Relaxed structures: amorphous Al0.9Mg0.1O1.05N0.26 on GaN

The learned potential PET-MAD made the insulator by melting and quenching. DFT then relaxed each cell, the stacks only partly.

A periodic stack with two interfaces, and hydrogen caps where the channel is cut (Al53Ga120H18Mg6N137O69), relaxed in r2SCAN:
403
Lattice="9.5674 5.5237 0 -9.5674 5.5237 0 0 0 46.0022" pbc="T T T"
Ga -4.768 8.269 0.012
Ga -1.533 8.253 0.004
Ga 1.596 8.28 0.032
Ga 1.613 2.811 0.058
Ga 0.016 5.511 0.106
Ga 3.232 5.522 0.19
N 0.007 1.879 0.62
N 3.194 1.852 0.641
N -7.986 4.615 0.596
N -1.581 4.564 0.597
N 6.363 7.34 0.633
N -3.157 7.359 0.608
N -1.539 10.131 0.567
N -4.806 4.587 0.674
N 1.622 4.608 0.716
N 4.83 4.569 0.673
N 0.037 7.35 0.694
N 3.177 7.372 0.686
Ga -0.007 1.848 2.581
Ga -7.976 4.61 2.572
Ga -4.787 4.6 2.588
Ga -1.603 4.591 2.568
Ga 1.595 4.6 2.645
Ga 4.803 4.593 2.614
Ga 7.982 4.608 2.556
Ga -6.374 7.364 2.596
Ga -3.184 7.359 2.571
Ga 0.007 7.368 2.624
Ga 3.191 7.378 2.622
Ga 6.374 7.364 2.573
N 0 0 3.237
N -4.784 2.762 3.237
N -1.595 2.762 3.237
N 1.595 2.762 3.237
N 4.784 2.762 3.237
N -6.378 5.524 3.237
N -3.189 5.524 3.237
N 0 5.524 3.237
N 3.189 5.524 3.237
N 6.378 5.524 3.237
N -1.595 8.286 3.237
N 1.595 8.286 3.237
Ga 0 0 5.194
Ga -4.784 2.762 5.194
Ga -1.595 2.762 5.194
Ga 1.595 2.762 5.194
Ga 4.784 2.762 5.194
Ga -6.378 5.524 5.194
Ga -3.189 5.524 5.194
Ga 0 5.524 5.194
Ga 3.189 5.524 5.194
Ga 6.378 5.524 5.194
Ga -1.595 8.286 5.194
Ga 1.595 8.286 5.194
N -3.189 1.841 5.834
N 0 1.841 5.834
N 3.189 1.841 5.834
N -7.973 4.603 5.834
N -4.784 4.603 5.834
N -1.595 4.603 5.834
N 1.595 4.603 5.834
N 4.784 4.603 5.834
N 7.973 4.603 5.834
N -3.189 7.365 5.834
N 0 7.365 5.834
N 3.189 7.365 5.834
Ga -3.189 1.841 7.792
Ga 0 1.841 7.792
Ga 3.189 1.841 7.792
Ga -7.973 4.603 7.792
Ga -4.784 4.603 7.792
Ga -1.595 4.603 7.792
Ga 1.595 4.603 7.792
Ga 4.784 4.603 7.792
Ga 7.973 4.603 7.792
Ga -3.189 7.365 7.792
Ga 0 7.365 7.792
Ga 3.189 7.365 7.792
N 0 0 8.432
N -4.784 2.762 8.432
N -1.595 2.762 8.432
N 1.595 2.762 8.432
N 4.784 2.762 8.432
N -6.378 5.524 8.432
N -3.189 5.524 8.432
N 0 5.524 8.432
N 3.189 5.524 8.432
N 6.378 5.524 8.432
N -1.595 8.286 8.432
N 1.595 8.286 8.432
Ga 0 0 10.389
Ga -4.784 2.762 10.389
Ga -1.595 2.762 10.389
Ga 1.595 2.762 10.389
Ga 4.784 2.762 10.389
Ga -6.378 5.524 10.389
Ga -3.189 5.524 10.389
Ga 0 5.524 10.389
Ga 3.189 5.524 10.389
Ga 6.378 5.524 10.389
Ga -1.595 8.286 10.389
Ga 1.595 8.286 10.389
N -3.189 1.841 11.029
N 0 1.841 11.029
N 3.189 1.841 11.029
N -7.973 4.603 11.029
N -4.784 4.603 11.029
N -1.595 4.603 11.029
N 1.595 4.603 11.029
N 4.784 4.603 11.029
N 7.973 4.603 11.029
N -3.189 7.365 11.029
N 0 7.365 11.029
N 3.189 7.365 11.029
H -3.189 1.841 12.049
H 0 1.841 12.049
H 3.189 1.841 12.049
H -7.973 4.603 12.049
H -1.595 4.603 12.049
H 4.784 4.603 12.049
H -3.189 7.365 12.049
H 0 7.365 12.049
H 3.189 7.365 12.049
H -3.189 1.841 16.009
H 0 1.841 16.009
H 3.189 1.841 16.009
H -7.973 4.603 16.009
H -1.595 4.603 16.009
H 4.784 4.603 16.009
H -3.189 7.365 16.009
H 0 7.365 16.009
H 3.189 7.365 16.009
N -3.189 1.841 17.029
N 0 1.841 17.029
N 3.189 1.841 17.029
N -7.973 4.603 17.029
N -4.784 4.603 17.029
N -1.595 4.603 17.029
N 1.595 4.603 17.029
N 4.784 4.603 17.029
N 7.973 4.603 17.029
N -3.189 7.365 17.029
N 0 7.365 17.029
N 3.189 7.365 17.029
Ga 0 0 17.669
Ga -4.784 2.762 17.669
Ga -1.595 2.762 17.669
Ga 1.595 2.762 17.669
Ga 4.784 2.762 17.669
Ga -6.378 5.524 17.669
Ga -3.189 5.524 17.669
Ga 0 5.524 17.669
Ga 3.189 5.524 17.669
Ga 6.378 5.524 17.669
Ga -1.595 8.286 17.669
Ga 1.595 8.286 17.669
N 0 0 19.626
N -4.784 2.762 19.626
N -1.595 2.762 19.626
N 1.595 2.762 19.626
N 4.784 2.762 19.626
N -6.378 5.524 19.626
N -3.189 5.524 19.626
N 0 5.524 19.626
N 3.189 5.524 19.626
N 6.378 5.524 19.626
N -1.595 8.286 19.626
N 1.595 8.286 19.626
Ga -3.189 1.841 20.266
Ga 0 1.841 20.266
Ga 3.189 1.841 20.266
Ga -7.973 4.603 20.266
Ga -4.784 4.603 20.266
Ga -1.595 4.603 20.266
Ga 1.595 4.603 20.266
Ga 4.784 4.603 20.266
Ga 7.973 4.603 20.266
Ga -3.189 7.365 20.266
Ga 0 7.365 20.266
Ga 3.189 7.365 20.266
N -3.189 1.841 22.223
N 0 1.841 22.223
N 3.189 1.841 22.223
N -7.973 4.603 22.223
N -4.784 4.603 22.223
N -1.595 4.603 22.223
N 1.595 4.603 22.223
N 4.784 4.603 22.223
N 7.973 4.603 22.223
N -3.189 7.365 22.223
N 0 7.365 22.223
N 3.189 7.365 22.223
Ga 0 0 22.863
Ga -4.784 2.762 22.863
Ga -1.595 2.762 22.863
Ga 1.595 2.762 22.863
Ga 4.784 2.762 22.863
Ga -6.378 5.524 22.863
Ga -3.189 5.524 22.863
Ga 0 5.524 22.863
Ga 3.189 5.524 22.863
Ga 6.378 5.524 22.863
Ga -1.595 8.286 22.863
Ga 1.595 8.286 22.863
N 0 0 24.82
N -4.784 2.762 24.82
N -1.595 2.762 24.82
N 1.595 2.762 24.82
N 4.784 2.762 24.82
N -6.378 5.524 24.82
N -3.189 5.524 24.82
N 0 5.524 24.82
N 3.189 5.524 24.82
N 6.378 5.524 24.82
N -1.595 8.286 24.82
N 1.595 8.286 24.82
Ga -1.605 4.604 25.447
Ga 1.6 4.597 25.447
Ga -3.199 7.356 25.445
Ga 0.002 7.372 25.434
Ga -3.198 1.847 25.51
Ga 0.001 1.846 25.462
Ga 3.187 1.84 25.468
Ga -7.965 4.613 25.484
Ga -4.779 4.596 25.49
Ga 4.782 4.606 25.454
Ga 7.963 4.616 25.492
Ga 3.199 7.37 25.475
N 3.159 1.841 27.398
N -0.01 1.851 27.4
N -4.769 4.58 27.434
N -1.6 4.612 27.389
N 1.583 4.601 27.391
N 4.749 4.64 27.365
N -3.213 7.339 27.351
N 0.006 7.393 27.384
N 3.184 7.386 27.436
N -3.206 1.873 27.491
N -7.949 4.626 27.47
N 7.944 4.634 27.484
Ga -0.004 5.534 27.925
Ga -1.584 2.78 28.024
Ga 4.764 2.791 28.046
Ga 3.166 5.532 28.015
Ga -1.651 8.278 27.965
Ga 1.594 8.301 27.999
Ga 0 0.026 28.076
Ga 1.595 2.765 28.063
Ga -3.19 5.524 28.089
Ga 6.3 5.534 28.131
Ga -6.303 5.563 28.083
Ga 4.749 8.293 28.226
O -0.103 5.599 29.824
O -1.638 7.907 29.764
O 0.268 0.253 29.898
O 1.478 2.807 29.919
O -1.285 2.966 29.912
O 2.921 5.612 29.871
O 5.847 5.674 29.899
N -4.726 8.298 29.854
N -3.114 5.432 30.04
O -6.079 5.466 29.964
O 1.461 8.236 29.97
N 4.545 8.304 30.179
Al -3.306 7.342 30.507
Al 0.057 1.877 30.628
Al -1.487 4.649 30.586
Al -0.051 7.296 30.561
Mg -7.795 4.71 30.711
Mg 4.452 4.514 30.817
Al -4.648 4.561 30.77
Al 2.885 7.122 30.876
Mg 1.552 4.56 31
Al 5.7 7.024 31.016
Mg -6.134 7.387 31.208
O 1.343 6.546 31.859
O 4.223 6.452 32.011
O -4.219 7.249 32.041
O -0.997 7.579 32.017
O 7.052 6.88 32.051
O 3.029 3.759 32.17
N -0.925 4.792 32.344
N 0.421 1.952 32.374
O -4.168 4.375 32.547
N -7.081 5.195 32.537
O -0.586 10.467 32.966
Al -8.619 5.928 33.2
Al -0.089 6.452 33.156
Al -1.216 8.864 33.18
Al -0.345 3.239 33.347
Al -2.531 4.946 33.425
Al 7.313 5.764 33.37
O 6.668 3.906 33.454
Al -5.782 4.337 33.528
Al -3.864 7.789 33.637
Al 4.208 6.671 33.791
Al 2.835 3.707 33.929
O -0.076 8.067 34.21
N -2.668 6.58 34.267
N 3.477 8.222 34.324
O 5.873 6.574 34.359
O 3.933 2.378 34.489
O 1.136 3.395 34.559
N -1.713 3.705 34.677
O 0.375 5.755 34.748
O -1.322 0.992 34.783
N 3.439 5.277 34.816
O -5.352 5.256 34.998
Al -2.586 2.17 35.182
O -8.2 6.057 35.157
Al -6.447 6.537 35.427
Al 1.917 5.989 35.576
Al 0.015 4.231 35.752
Mg -3.651 5.853 35.778
Al -0.242 0.292 35.933
Al -0.209 8.085 35.925
Al 3.225 8.301 36.08
O -0.829 9.703 36.228
Al 4.507 5.263 36.408
O 1.511 7.65 36.416
O -3.1 2.318 36.901
O 6.212 5.144 36.928
N 1.303 5.105 37.061
O -5.911 6.671 37.149
O 3.917 6.86 37.089
O -0.536 3.409 37.226
O -3.356 8.036 37.28
O -6.034 3.816 37.416
O 3.813 3.89 37.357
O -2.774 5.197 37.389
O -0.818 0.92 37.46
Al -2.13 9.357 37.471
N -0.894 7.495 37.587
Al -2.205 3.617 37.658
Al 0.648 6.582 37.856
Al 6.912 6.384 38.022
Al -4.948 7.986 38.075
Al -2.512 6.734 38.215
Al 2.314 4.186 38.254
Al -5.581 5.274 38.358
Al -0.162 2.172 38.538
Al 4.179 7.937 38.594
O 1.581 2.675 38.89
O -4.328 6.437 39.004
O 7.471 4.837 39.085
O -1.842 2.715 39.174
O 5.546 6.842 39.332
O -4.782 3.946 39.403
O -6.98 5.441 39.524
O 2.927 5.091 39.633
O 0.544 6.379 39.619
O 2.716 7.793 39.731
O 4.817 3.154 39.752
O 0.095 0.985 39.904
O -2.188 7.227 39.917
Mg 4.842 5.033 40.13
Al -0.515 7.68 40.139
O 0.3 9.284 40.085
Al 1.77 1.385 40.161
Al 2.067 9.403 40.244
Al 8.585 5.249 40.501
Al 2.063 6.263 40.509
Al -2.903 2.284 40.553
Al -3.854 7.416 40.603
Al -4.784 4.478 41.088
O 7.523 6.573 41.424
N -3.485 3.462 41.707
O -6.486 3.965 41.727
O -4.657 6.198 41.661
O 1.991 1.685 41.809
O -0.415 7.498 41.902
O -3.191 8.48 42.042
O 4.606 5.253 42.081
O 1.741 5.984 42.224
O -1.004 10.179 42.234
Al -1.547 8.607 42.668
Al 5.409 3.997 43.096
Al 7.923 6.218 43.171
Al 1.688 1.294 43.437
Al 0.504 7.106 43.356
Al -3.285 3.573 43.462
Al -6.477 3.752 43.49
Al -4.746 6.351 43.462
Al 4.692 6.39 43.495
Al 1.882 4.761 43.568
N 6.312 5.415 44.026
N -6.469 5.617 44.048
N 4.592 8.192 44.042
O 0.084 0.628 44.066
O -1.957 2.456 44.062
O 1.728 3.031 44.144
N -3.408 5.3 44.101
O -4.763 8.124 44.092
O 1.683 8.295 44.091
O -1.058 8.019 44.228
O 3.359 5.419 44.326
O 0.478 5.597 44.303
Ga 0.033 0.061 45.914
Ga -1.618 2.715 45.914
Ga -3.19 5.49 45.915
Ga 6.399 5.498 45.939
Ga -6.36 5.53 45.977
Ga 4.761 8.281 45.982
